Relaxed crystal structures

Sr3AlN3 (P63/m), relaxed in r2SCAN:
{"group": "P6_3/m", "cell": {"a": 7.603, "c": 5.37}, "sites": [["Sr", "6h", 0.359, 0.0733, 0.25], ["Al", "2c", "1/3", "2/3", 0.25], ["N", "6h", 0.1061, 0.6951, 0.25]]}

SrCaAl2Si2N6 (P1), relaxed in r2SCAN:
{"group": "P1", "cell": {"a": 5.109, "b": 5.681, "c": 5.717, "alpha": 119.87, "beta": 90.1, "gamma": 90.16}, "sites": [["Sr", "1a", 0, 0, 0], ["Ca", "1a", 0.4976, 0.6258, 0.6131], ["Al", "1a", 0.0228, 0.3047, 0.6474], ["Al", "1a", 0.525, 0.3474, 0.9887], ["Si", "1a", 0.0177, 0.6563, 0.2974], ["Si", "1a", 0.5205, 0.994, 0.3427], ["N", "1a", 0.3559, 0.683, 0.2365], ["N", "1a", 0.3806, 0.23, 0.6487], ["N", "1a", 0.4995, 0.084, 0.0949], ["N", "1a", 0.8534, 0.9676, 0.419], ["N", "1a", 0.8781, 0.4379, 0.9872], ["N", "1a", 0.991, 0.5526, 0.5306]]}

AlN (P63mc), relaxed in r2SCAN:
{"group": "P6_3mc", "cell": {"a": 3.107, "c": 4.979}, "sites": [["Al", "2b", "1/3", "2/3", 0], ["N", "2b", "1/3", "2/3", 0.3816]]}

MgAl2SiN4 (I-42m), relaxed in r2SCAN:
{"group": "I-42m", "cell": {"a": 4.466, "c": 8.417}, "sites": [["Mg", "2a", 0, 0, 0], ["Al", "4d", 0, 0.5, 0.25], ["Si", "2b", 0, 0, 0.5], ["N", "8i", 0.2211, 0.2211, 0.3737]]}

MgAl2SiN4 (Pmn21), relaxed in r2SCAN:
{"group": "Pmn2_1", "cell": {"a": 6.325, "b": 5.331, "c": 4.982}, "sites": [["Mg", "2a", 0, 0.8385, 0], ["Al", "4b", 0.2514, 0.3324, 0.0098], ["Si", "2a", 0, 0.179, 0.5128], ["N", "4b", 0.2217, 0.3345, 0.3879], ["N", "2a", 0, 0.2033, 0.8633], ["N", "2a", 0, 0.8578, 0.4263]]}

MgAl2GeN4 (I-42m), relaxed in r2SCAN:
{"group": "I-42m", "cell": {"a": 4.501, "c": 8.716}, "sites": [["Mg", "2a", 0, 0, 0], ["Al", "4d", 0, 0.5, 0.25], ["Ge", "2b", 0, 0, 0.5], ["N", "8i", 0.2318, 0.2318, 0.3687]]}

MgAl2GeN4 (Pmn21), relaxed in r2SCAN:
{"group": "Pmn2_1", "cell": {"a": 6.39, "b": 5.445, "c": 5.078}, "sites": [["Mg", "2a", 0, 0.8342, 0], ["Al", "4b", 0.2509, 0.3345, 0.0078], ["Ge", "2a", 0, 0.176, 0.5094], ["N", "4b", 0.2314, 0.3416, 0.3793], ["N", "2a", 0, 0.1973, 0.877], ["N", "2a", 0, 0.8425, 0.4168]]}
